Relaxed structures from a DFT study of the hcp Ru(0001) / C2/m Al8Mo3(010) junction

They can include metastable forms and reference structures, such as a clean host or a free molecule. Learned potentials proposed many of the starting structures, and made any amorphous part.

The stack (56 Al, 21 Mo and 70 Ru atoms), relaxed in r2SCAN under constraints:
147
Lattice="9.2714 0 0 2.1191 9.6562 0 0 0 35" pbc="T T F"
Ru 3.085 0.003 6.5
Ru 7.721 0.003 6.5
Ru 0.739 1.383 6.5
Ru 5.374 1.383 6.5
Ru 3.028 2.762 6.5
Ru 7.664 2.762 6.5
Ru 5.318 4.142 6.5
Ru 9.953 4.142 6.5
Ru 2.971 5.521 6.5
Ru 7.607 5.521 6.5
Ru 5.261 6.901 6.5
Ru 9.896 6.901 6.5
Ru 2.915 8.28 6.5
Ru 7.55 8.28 6.5
Ru 2.295 1.376 8.625
Ru 6.931 1.376 8.625
Ru 4.584 2.755 8.625
Ru 9.22 2.755 8.625
Ru 2.238 4.135 8.625
Ru 6.874 4.135 8.625
Ru 4.528 5.514 8.625
Ru 9.163 5.514 8.625
Ru 2.181 6.894 8.625
Ru 6.817 6.894 8.625
Ru 4.471 8.273 8.625
Ru 9.106 8.273 8.625
Ru 2.125 9.653 8.625
Ru 6.76 9.653 8.625
Ru 3.077 0.019 10.743
Ru 5.38 1.394 10.747
Ru 5.33 4.141 10.743
Ru 2.96 5.504 10.746
Ru 7.614 5.519 10.747
Ru 5.263 6.891 10.736
Ru 9.893 6.901 10.745
Ru 2.898 8.291 10.749
Ru 7.557 8.284 10.744
Ru 7.727 0.016 10.758
Ru 0.739 1.394 10.771
Ru 3.021 2.758 10.758
Ru 7.674 2.761 10.759
Ru 9.946 4.122 10.777
Ru 4.639 0.004 12.84
Ru 4.575 2.786 12.841
Ru 4.514 5.495 12.834
Ru 2.181 6.863 12.839
Ru 6.822 6.906 12.829
Ru 4.459 8.254 12.809
Ru 9.277 0.034 12.916
Ru 2.284 1.381 12.909
Ru 6.92 1.393 12.889
Ru 2.208 4.107 12.921
Ru 6.892 4.148 12.88
Ru 9.167 5.518 12.889
Ru 9.128 8.308 12.863
Ru 9.209 2.719 12.971
Ru 5.3 1.415 14.926
Ru 7.587 5.643 14.932
Ru 5.235 6.913 14.899
Ru 9.897 6.913 14.907
Ru 2.926 8.242 14.886
Ru 7.534 8.327 14.942
Ru 5.225 9.54 14.906
Ru 3.033 2.785 14.993
Ru 7.585 2.756 15.041
Ru 5.341 4.207 14.979
Ru 2.943 5.498 14.975
Ru 7.705 0.033 15.058
Ru 9.894 4.138 15.1
Ru 0.815 1.352 15.183
Al 3.703 6.71 17.026
Al 7.487 4.57 17.115
Al 10.377 5.761 17.061
Al 9.098 8.234 17.057
Al 2.405 9.21 17.077
Al 3.168 0.744 17.169
Mo 4.72 3.629 17.231
Mo 6.39 7.516 17.156
Mo 5.946 1.253 17.277
Al 8.623 2.134 17.285
Al 1.926 3.1 17.255
Al 5.598 5.661 18.884
Al 8.297 6.532 18.917
Al 4.471 8.347 18.927
Mo 9.457 4.136 19.036
Al 2.898 4.813 19.006
Al 7.178 9.151 19.001
Al 7.777 0.351 19.06
Mo 1.194 1.095 19.063
Mo 1.762 7.428 19.078
Al 6.672 2.993 19.186
Al 3.985 2.146 19.267
Al 7.546 4.825 20.844
Al 3.697 6.577 20.813
Mo 6.385 7.413 20.839
Al 9.096 8.251 20.843
Al 3.097 0.347 20.883
Mo 5.851 1.043 20.889
Al 8.674 2.186 20.878
Al 1.979 3.018 20.879
Mo 4.816 4.14 20.853
Al 10.267 5.704 20.851
Al 2.52 9.137 20.861
Al 7.754 0.412 22.679
Mo 1.224 1.06 22.693
Al 4.025 2.182 22.662
Al 6.641 3.002 22.66
Mo 9.438 4.123 22.687
Al 2.914 4.773 22.671
Al 5.64 5.696 22.678
Al 8.302 6.548 22.697
Mo 1.756 7.415 22.698
Al 4.474 8.272 22.702
Al 7.141 9.128 22.69
Al 3.126 0.43 24.506
Mo 5.864 1.053 24.506
Al 8.663 2.182 24.506
Al 2.001 2.993 24.506
Mo 4.799 4.122 24.506
Al 7.537 4.745 24.506
Al 10.278 5.682 24.506
Al 3.673 6.542 24.506
Mo 6.391 7.416 24.506
Al 9.11 8.29 24.506
Al 2.505 9.15 24.506
Al 7.762 0.43 26.329
Mo 1.229 1.053 26.329
Al 4.027 2.182 26.329
Al 6.637 2.993 26.329
Mo 9.435 4.122 26.329
Al 2.902 4.745 26.329
Al 5.642 5.682 26.329
Al 8.309 6.542 26.329
Mo 1.756 7.416 26.329
Al 4.474 8.29 26.329
Al 7.141 9.15 26.329
Al 3.126 0.43 28.151
Mo 5.864 1.053 28.151
Al 8.663 2.182 28.151
Al 2.001 2.993 28.151
Mo 4.799 4.122 28.151
Al 7.537 4.745 28.151
Al 10.278 5.682 28.151
Al 3.673 6.542 28.151
Mo 6.391 7.416 28.151
Al 9.11 8.29 28.151
Al 2.505 9.15 28.151

The stack (56 Al, 21 Mo and 70 Ru atoms), relaxed in r2SCAN under constraints:
147
Lattice="9.2714 0 0 2.1191 9.6562 0 0 0 35" pbc="T T F"
Ru 3.085 0.003 6.5
Ru 7.721 0.003 6.5
Ru 0.739 1.383 6.5
Ru 5.374 1.383 6.5
Ru 3.028 2.762 6.5
Ru 7.664 2.762 6.5
Ru 5.318 4.142 6.5
Ru 9.953 4.142 6.5
Ru 2.971 5.521 6.5
Ru 7.607 5.521 6.5
Ru 5.261 6.901 6.5
Ru 9.896 6.901 6.5
Ru 2.915 8.28 6.5
Ru 7.55 8.28 6.5
Ru 2.295 1.376 8.625
Ru 6.931 1.376 8.625
Ru 4.584 2.755 8.625
Ru 9.22 2.755 8.625
Ru 2.238 4.135 8.625
Ru 6.874 4.135 8.625
Ru 4.528 5.514 8.625
Ru 9.163 5.514 8.625
Ru 2.181 6.894 8.625
Ru 6.817 6.894 8.625
Ru 4.471 8.273 8.625
Ru 9.106 8.273 8.625
Ru 2.125 9.653 8.625
Ru 6.76 9.653 8.625
Ru 3.091 0.015 10.747
Ru 3.04 2.762 10.742
Ru 5.325 4.141 10.747
Ru 9.941 4.124 10.747
Ru 2.974 5.512 10.736
Ru 7.604 5.522 10.745
Ru 5.267 6.904 10.743
Ru 9.879 6.912 10.749
Ru 2.907 8.296 10.743
Ru 7.721 0.014 10.771
Ru 0.731 1.379 10.758
Ru 5.385 1.382 10.76
Ru 7.657 2.743 10.777
Ru 7.557 8.293 10.757
Ru 2.287 1.406 12.841
Ru 2.225 4.116 12.833
Ru 4.533 5.528 12.829
Ru 9.164 5.484 12.84
Ru 2.17 6.876 12.81
Ru 4.47 8.281 12.839
Ru 4.632 0.015 12.888
Ru 9.267 0.002 12.908
Ru 9.19 2.73 12.922
Ru 4.604 2.77 12.879
Ru 6.879 4.139 12.887
Ru 6.839 6.931 12.862
Ru 9.107 8.314 12.917
Ru 6.921 1.342 12.97
Ru 3.012 0.038 14.924
Ru 5.3 4.265 14.93
Ru 2.945 5.535 14.899
Ru 7.607 5.536 14.904
Ru 5.244 6.944 14.937
Ru 9.909 6.866 14.886
Ru 2.939 8.159 14.906
Ru 0.748 1.41 14.993
Ru 5.296 1.38 15.039
Ru 3.049 2.822 14.971
Ru 9.927 4.118 14.979
Ru 7.603 2.762 15.102
Ru 7.535 8.314 15.055
Ru 9.918 9.629 15.188
Al 1.405 5.345 17.027
Al 5.185 3.195 17.115
Al 8.077 4.394 17.061
Al 6.8 6.871 17.053
Al 9.378 7.841 17.075
Mo 2.428 2.282 17.238
Mo 4.093 6.147 17.154
Al 2.987 9.033 17.164
Al 6.337 0.773 17.282
Al 8.912 1.74 17.256
Mo 5.769 9.563 17.278
Al 3.304 4.303 18.889
Al 6.002 5.169 18.912
Al 2.175 6.985 18.926
Mo 7.163 2.774 19.035
Al 9.874 3.455 19.007
Al 4.882 7.791 18.994
Mo 8.737 6.067 19.076
Al 7.601 8.649 19.056
Mo 10.289 9.389 19.059
Al 4.379 1.635 19.19
Al 1.688 0.787 19.26
Al 5.252 3.468 20.843
Al 7.971 4.344 20.85
Al 1.401 5.218 20.813
Mo 4.09 6.054 20.836
Al 6.799 6.892 20.839
Al 6.379 0.826 20.877
Al 8.956 1.658 20.875
Mo 2.519 2.78 20.853
Al 9.495 7.777 20.859
Al 2.921 8.644 20.88
Mo 5.674 9.34 20.886
Al 1.729 0.823 22.661
Al 4.345 1.644 22.657
Mo 7.143 2.764 22.685
Al 9.889 3.413 22.669
Al 3.344 4.337 22.676
Al 6.007 5.19 22.696
Mo 8.731 6.057 22.695
Al 2.178 6.914 22.7
Al 4.845 7.769 22.687
Al 7.576 8.709 22.677
Mo 10.318 9.357 22.69
Al 6.366 0.824 24.504
Al 8.976 1.635 24.504
Mo 2.503 2.764 24.504
Al 5.241 3.387 24.504
Al 7.981 4.324 24.504
Al 1.377 5.184 24.504
Mo 4.095 6.058 24.504
Al 6.813 6.932 24.504
Al 9.48 7.792 24.504
Al 2.949 8.729 24.504
Mo 5.687 9.352 24.504
Al 1.731 0.824 26.326
Al 4.34 1.635 26.326
Mo 7.139 2.764 26.326
Al 9.877 3.387 26.326
Al 3.346 4.324 26.326
Al 6.013 5.184 26.326
Mo 8.731 6.058 26.326
Al 2.178 6.932 26.326
Al 4.845 7.792 26.326
Al 7.585 8.729 26.326
Mo 10.323 9.352 26.326
Al 6.366 0.824 28.149
Al 8.976 1.635 28.149
Mo 2.503 2.764 28.149
Al 5.241 3.387 28.149
Al 7.981 4.324 28.149
Al 1.377 5.184 28.149
Mo 4.095 6.058 28.149
Al 6.813 6.932 28.149
Al 9.48 7.792 28.149
Al 2.949 8.729 28.149
Mo 5.687 9.352 28.149

The stack (56 Al, 21 Mo and 70 Ru atoms), relaxed in r2SCAN under constraints:
147
Lattice="9.2714 0 0 2.1191 9.6562 0 0 0 35" pbc="T T F"
Ru 3.085 0.003 6.5
Ru 7.721 0.003 6.5
Ru 0.739 1.383 6.5
Ru 5.374 1.383 6.5
Ru 3.028 2.762 6.5
Ru 7.664 2.762 6.5
Ru 5.318 4.142 6.5
Ru 9.953 4.142 6.5
Ru 2.971 5.521 6.5
Ru 7.607 5.521 6.5
Ru 5.261 6.901 6.5
Ru 9.896 6.901 6.5
Ru 2.915 8.28 6.5
Ru 7.55 8.28 6.5
Ru 2.295 1.376 8.625
Ru 6.931 1.376 8.625
Ru 4.584 2.755 8.625
Ru 9.22 2.755 8.625
Ru 2.238 4.135 8.625
Ru 6.874 4.135 8.625
Ru 4.528 5.514 8.625
Ru 9.163 5.514 8.625
Ru 2.181 6.894 8.625
Ru 6.817 6.894 8.625
Ru 4.471 8.273 8.625
Ru 9.106 8.273 8.625
Ru 2.125 9.653 8.625
Ru 6.76 9.653 8.625
Ru 3.084 0.01 10.745
Ru 5.383 1.389 10.739
Ru 3.014 2.752 10.745
Ru 7.672 2.775 10.748
Ru 5.326 4.143 10.735
Ru 7.615 5.531 10.75
Ru 5.266 6.902 10.741
Ru 0.732 1.372 10.771
Ru 9.945 4.145 10.755
Ru 2.957 5.52 10.75
Ru 9.895 6.908 10.763
Ru 2.904 8.288 10.753
Ru 7.556 8.274 10.756
Ru 9.843 9.647 10.765
Ru 4.657 0.02 12.831
Ru 6.941 1.398 12.846
Ru 4.577 2.772 12.822
Ru 4.52 5.498 12.816
Ru 4.471 8.27 12.836
Ru 2.266 1.361 12.908
Ru 9.23 2.735 12.902
Ru 2.23 4.104 12.859
Ru 6.881 4.183 12.852
Ru 9.157 5.562 12.918
Ru 2.175 6.894 12.891
Ru 6.806 6.888 12.897
Ru 9.104 8.27 12.92
Ru 11.381 9.645 12.928
Ru 5.38 1.45 14.887
Ru 7.641 2.843 14.918
Ru 5.289 4.166 14.94
Ru 9.952 4.163 14.934
Ru 2.977 5.463 14.919
Ru 5.252 9.623 14.906
Ru 7.625 0.055 15.028
Ru 3.022 2.737 14.967
Ru 5.178 6.875 14.966
Ru 2.951 8.261 14.967
Ru 7.478 8.324 14.965
Ru 0.709 1.346 15.142
Ru 7.586 5.582 15.097
Ru 9.925 6.911 15.11
Al 7.82 1.843 17.119
Al 1.356 2.912 17.055
Al 3.944 3.874 17.107
Al 11.098 9.007 17.07
Al 2.346 0.203 17.172
Mo 5.079 0.886 17.214
Mo 6.688 4.464 17.216
Al 9.459 5.404 17.177
Al 2.899 6.479 17.167
Mo 5.84 7.268 17.219
Al 8.527 8.027 17.177
Al 7.073 0.152 19.013
Mo 0.511 1.064 19.044
Al 3.214 1.95 18.96
Al 5.868 2.74 18.968
Al 8.611 3.648 19.015
Al 3.803 8.067 19.041
Mo 2.061 4.42 19.088
Al 4.89 5.468 19.11
Al 7.553 6.271 19.15
Mo 10.364 7.358 19.073
Al 6.505 8.951 19.069
Al 2.441 0.2 20.86
Mo 5.146 1.044 20.89
Al 7.846 1.907 20.858
Al 1.262 2.776 20.861
Al 3.985 3.68 20.865
Mo 6.71 4.326 20.868
Al 9.533 5.457 20.903
Al 2.897 6.29 20.914
Mo 5.689 7.399 20.909
Al 8.438 8.064 20.891
Al 11.159 8.985 20.867
Al 7.064 0.18 22.711
Mo 0.51 1.05 22.704
Al 3.23 1.919 22.71
Al 5.89 2.774 22.705
Al 8.62 3.7 22.697
Mo 2.093 4.345 22.707
Al 4.9 5.463 22.697
Al 7.507 6.275 22.695
Mo 10.322 7.407 22.707
Al 3.787 8.052 22.705
Al 6.519 8.98 22.713
Al 2.428 0.174 24.529
Mo 5.147 1.048 24.529
Al 7.865 1.922 24.529
Al 1.26 2.782 24.529
Al 4.001 3.719 24.529
Mo 6.739 4.342 24.529
Al 9.537 5.47 24.529
Al 2.875 6.281 24.529
Mo 5.674 7.41 24.529
Al 8.412 8.033 24.529
Al 11.152 8.97 24.529
Al 7.064 0.174 26.351
Mo 0.511 1.048 26.351
Al 3.229 1.922 26.351
Al 5.896 2.782 26.351
Al 8.636 3.719 26.351
Mo 2.103 4.342 26.351
Al 4.901 5.47 26.351
Al 7.511 6.281 26.351
Mo 10.309 7.41 26.351
Al 3.776 8.033 26.351
Al 6.516 8.97 26.351
Al 2.428 0.174 28.174
Mo 5.147 1.048 28.174
Al 7.865 1.922 28.174
Al 1.26 2.782 28.174
Al 4.001 3.719 28.174
Mo 6.739 4.342 28.174
Al 9.537 5.47 28.174
Al 2.875 6.281 28.174
Mo 5.674 7.41 28.174
Al 8.412 8.033 28.174
Al 11.152 8.97 28.174

The stack (56 Al, 21 Mo and 69 Ru atoms), relaxed in r2SCAN under constraints:
146
Lattice="9.2714 0 0 2.1191 9.6562 0 0 0 35" pbc="T T F"
Ru 3.085 0.003 6.5
Ru 7.721 0.003 6.5
Ru 0.739 1.383 6.5
Ru 5.374 1.383 6.5
Ru 3.028 2.762 6.5
Ru 7.664 2.762 6.5
Ru 5.318 4.142 6.5
Ru 9.953 4.142 6.5
Ru 2.971 5.521 6.5
Ru 7.607 5.521 6.5
Ru 5.261 6.901 6.5
Ru 9.896 6.901 6.5
Ru 2.915 8.28 6.5
Ru 7.55 8.28 6.5
Ru 2.295 1.376 8.625
Ru 6.931 1.376 8.625
Ru 4.584 2.755 8.625
Ru 9.22 2.755 8.625
Ru 2.238 4.135 8.625
Ru 6.874 4.135 8.625
Ru 4.528 5.514 8.625
Ru 9.163 5.514 8.625
Ru 2.181 6.894 8.625
Ru 6.817 6.894 8.625
Ru 4.471 8.273 8.625
Ru 9.106 8.273 8.625
Ru 2.125 9.653 8.625
Ru 6.76 9.653 8.625
Ru 3.084 0.004 10.744
Ru 7.706 0.018 10.746
Ru 0.735 1.392 10.748
Ru 5.383 1.388 10.749
Ru 3.031 2.775 10.742
Ru 5.324 4.147 10.744
Ru 2.97 5.516 10.738
Ru 5.269 6.915 10.744
Ru 9.884 6.881 10.744
Ru 2.914 8.271 10.737
Ru 7.662 2.756 10.764
Ru 9.955 4.134 10.761
Ru 7.601 5.51 10.757
Ru 7.549 8.286 10.751
Ru 2.326 1.425 12.817
Ru 4.545 2.742 12.833
Ru 4.526 5.574 12.84
Ru 2.146 6.88 12.83
Ru 2.124 9.621 12.831
Ru 4.644 0.029 12.884
Ru 6.921 1.408 12.93
Ru 9.202 2.76 12.918
Ru 2.267 4.098 12.865
Ru 6.875 4.095 12.902
Ru 9.146 5.474 12.897
Ru 6.816 6.937 12.879
Ru 4.448 8.264 12.864
Ru 9.111 8.263 12.858
Ru 3.015 0.048 14.913
Ru 0.837 1.31 14.859
Ru 5.184 4.198 14.878
Ru 7.539 5.538 14.932
Ru 2.974 5.572 14.922
Ru 9.869 9.634 14.91
Ru 5.192 1.472 15.034
Ru 10.055 4.023 15.035
Ru 9.872 6.862 14.954
Ru 5.276 7.044 15.035
Ru 2.825 8.241 15.009
Ru 7.576 8.312 14.986
Ru 7.647 2.755 15.262
Mo 3.131 3.085 16.122
Al 6.802 0.944 16.991
Al 8.508 4.548 17.008
Al 9.512 1.951 17.066
Al 5.844 3.526 17.078
Al 1.757 5.515 17.074
Mo 4.545 5.967 17.122
Al 7.334 7.019 17.133
Al 10.082 8.123 17.122
Al 6.361 9.625 17.064
Mo 3.634 9.075 17.166
Al 2.342 1.191 18.821
Al 3.69 4.204 18.789
Al 5.001 1.797 18.938
Al 1.056 3.653 18.933
Al 8.857 0.124 18.951
Mo 7.667 2.726 18.956
Al 6.462 5.327 18.959
Mo 9.204 6.094 19.018
Al 2.789 7.147 19.007
Al 5.385 7.942 19.01
Mo 8.228 9.021 19.006
Al 4.167 0.076 20.781
Al 6.935 0.988 20.792
Al 9.614 1.869 20.785
Mo 3.023 2.713 20.838
Al 5.707 3.569 20.781
Al 8.387 4.455 20.793
Al 1.883 5.361 20.778
Mo 4.574 5.972 20.757
Al 7.391 7.139 20.819
Al 10.052 7.965 20.817
Mo 3.587 9.108 20.767
Al 8.829 0.061 22.61
Al 2.282 0.985 22.621
Al 4.943 1.839 22.621
Mo 7.661 2.719 22.618
Al 1.106 3.598 22.621
Al 3.766 4.448 22.617
Al 6.489 5.377 22.607
Mo 9.24 6.023 22.618
Al 2.786 7.146 22.592
Al 5.379 7.943 22.591
Mo 8.2 9.072 22.617
Al 4.17 0.047 24.437
Al 6.91 0.984 24.437
Al 9.577 1.844 24.437
Mo 3.024 2.718 24.437
Al 5.742 3.592 24.437
Al 8.409 4.452 24.437
Al 1.878 5.389 24.437
Mo 4.616 6.012 24.437
Al 7.414 7.141 24.437
Al 10.024 7.951 24.437
Mo 3.551 9.08 24.437
Al 8.806 0.047 26.26
Al 2.275 0.984 26.26
Al 4.942 1.844 26.26
Mo 7.66 2.718 26.26
Al 1.107 3.592 26.26
Al 3.774 4.452 26.26
Al 6.514 5.389 26.26
Mo 9.252 6.012 26.26
Al 2.779 7.141 26.26
Al 5.388 7.951 26.26
Mo 8.187 9.08 26.26
Al 4.17 0.047 28.082
Al 6.91 0.984 28.082
Al 9.577 1.844 28.082
Mo 3.024 2.718 28.082
Al 5.742 3.592 28.082
Al 8.409 4.452 28.082
Al 1.878 5.389 28.082
Mo 4.616 6.012 28.082
Al 7.414 7.141 28.082
Al 10.024 7.951 28.082
Mo 3.551 9.08 28.082

One of the parted halves (70 Ru atoms), relaxed in r2SCAN with the first 28 atoms held:
70
Lattice="9.2714 0 0 2.1191 9.6562 0 0 0 35" pbc="T T F"
Ru 3.085 0.003 6.5
Ru 7.721 0.003 6.5
Ru 0.739 1.383 6.5
Ru 5.374 1.383 6.5
Ru 3.028 2.762 6.5
Ru 7.664 2.762 6.5
Ru 5.318 4.142 6.5
Ru 9.953 4.142 6.5
Ru 2.971 5.521 6.5
Ru 7.607 5.521 6.5
Ru 5.261 6.901 6.5
Ru 9.896 6.901 6.5
Ru 2.915 8.28 6.5
Ru 7.55 8.28 6.5
Ru 2.295 1.376 8.625
Ru 6.931 1.376 8.625
Ru 4.584 2.755 8.625
Ru 9.22 2.755 8.625
Ru 2.238 4.135 8.625
Ru 6.874 4.135 8.625
Ru 4.528 5.514 8.625
Ru 9.163 5.514 8.625
Ru 2.181 6.894 8.625
Ru 6.817 6.894 8.625
Ru 4.471 8.273 8.625
Ru 9.106 8.273 8.625
Ru 2.125 9.653 8.625
Ru 6.76 9.653 8.625
Ru 3.085 0.006 10.749
Ru 7.721 0.006 10.75
Ru 0.739 1.385 10.75
Ru 5.375 1.385 10.75
Ru 3.028 2.765 10.75
Ru 7.664 2.765 10.75
Ru 5.318 4.144 10.75
Ru 9.953 4.145 10.75
Ru 2.972 5.524 10.75
Ru 7.607 5.524 10.75
Ru 5.261 6.903 10.75
Ru 9.897 6.903 10.75
Ru 7.55 8.283 10.75
Ru 2.915 8.283 10.75
Ru 0.004 0 12.891
Ru 2.295 1.378 12.891
Ru 6.929 1.38 12.891
Ru 4.583 2.759 12.891
Ru 9.22 2.757 12.89
Ru 2.236 4.139 12.891
Ru 6.873 4.137 12.89
Ru 4.527 5.516 12.891
Ru 9.161 5.518 12.891
Ru 2.181 6.895 12.89
Ru 6.815 6.897 12.89
Ru 4.469 8.278 12.891
Ru 9.106 8.275 12.891
Ru 6.76 9.654 12.89
Ru 3.078 0.009 14.937
Ru 7.711 0.019 14.935
Ru 0.734 1.385 14.937
Ru 5.367 1.394 14.935
Ru 3.019 2.778 14.935
Ru 7.658 2.766 14.937
Ru 5.311 4.145 14.937
Ru 9.945 4.153 14.935
Ru 2.967 5.525 14.937
Ru 7.6 5.535 14.935
Ru 5.251 6.914 14.935
Ru 9.888 6.906 14.936
Ru 2.908 8.292 14.935
Ru 7.546 8.282 14.937

One of the parted halves (56 Al and 21 Mo atoms), relaxed in r2SCAN with the first 33 atoms held:
77
Lattice="9.2714 0 0 2.1191 9.6562 0 0 0 35" pbc="T T F"
Al 6.366 0.824 24.504
Al 8.976 1.635 24.504
Mo 2.503 2.764 24.504
Al 5.241 3.387 24.504
Al 7.981 4.324 24.504
Al 1.377 5.184 24.504
Mo 4.095 6.058 24.504
Al 6.813 6.932 24.504
Al 9.48 7.792 24.504
Al 2.949 8.729 24.504
Mo 5.687 9.352 24.504
Al 1.731 0.824 26.326
Al 4.34 1.635 26.326
Mo 7.139 2.764 26.326
Al 9.877 3.387 26.326
Al 3.346 4.324 26.326
Al 6.013 5.184 26.326
Mo 8.731 6.058 26.326
Al 2.178 6.932 26.326
Al 4.845 7.792 26.326
Al 7.585 8.729 26.326
Mo 10.323 9.352 26.326
Al 6.366 0.824 28.149
Al 8.976 1.635 28.149
Mo 2.503 2.764 28.149
Al 5.241 3.387 28.149
Al 7.981 4.324 28.149
Al 1.377 5.184 28.149
Mo 4.095 6.058 28.149
Al 6.813 6.932 28.149
Al 9.48 7.792 28.149
Al 2.949 8.729 28.149
Mo 5.687 9.352 28.149
Al 1.519 5.083 16.98
Al 6.673 7.032 16.982
Al 8.134 4.264 17.103
Al 9.329 7.852 17.104
Al 5.141 3.382 17.173
Al 3.049 8.734 17.174
Mo 4.096 6.058 17.269
Mo 3.54 0.002 17.394
Mo 2.532 2.456 17.395
Al 6.196 0.818 17.494
Al 9.146 1.642 17.494
Al 6.054 5.215 18.871
Al 2.136 6.901 18.87
Mo 7.171 2.777 19.015
Al 3.335 4.336 18.988
Mo 8.731 6.058 19.005
Al 4.855 7.78 18.989
Mo 10.29 9.34 19.015
Al 9.918 3.503 19.063
Al 7.543 8.613 19.063
Al 1.723 0.789 19.253
Al 4.347 1.67 19.253
Al 7.978 4.349 20.84
Al 9.484 7.768 20.84
Al 6.38 0.812 20.853
Al 8.962 1.648 20.854
Mo 2.518 2.784 20.883
Al 5.28 3.499 20.851
Al 1.403 5.234 20.854
Mo 4.095 6.058 20.865
Al 6.787 6.883 20.854
Al 2.91 8.617 20.852
Mo 5.672 9.333 20.883
Al 1.72 0.816 22.652
Al 4.351 1.643 22.651
Mo 7.146 2.767 22.674
Al 9.882 3.402 22.673
Al 3.354 4.338 22.689
Al 6.009 5.193 22.707
Mo 8.731 6.058 22.684
Al 2.181 6.923 22.707
Al 4.837 7.777 22.689
Al 7.58 8.714 22.673
Mo 10.315 9.349 22.675
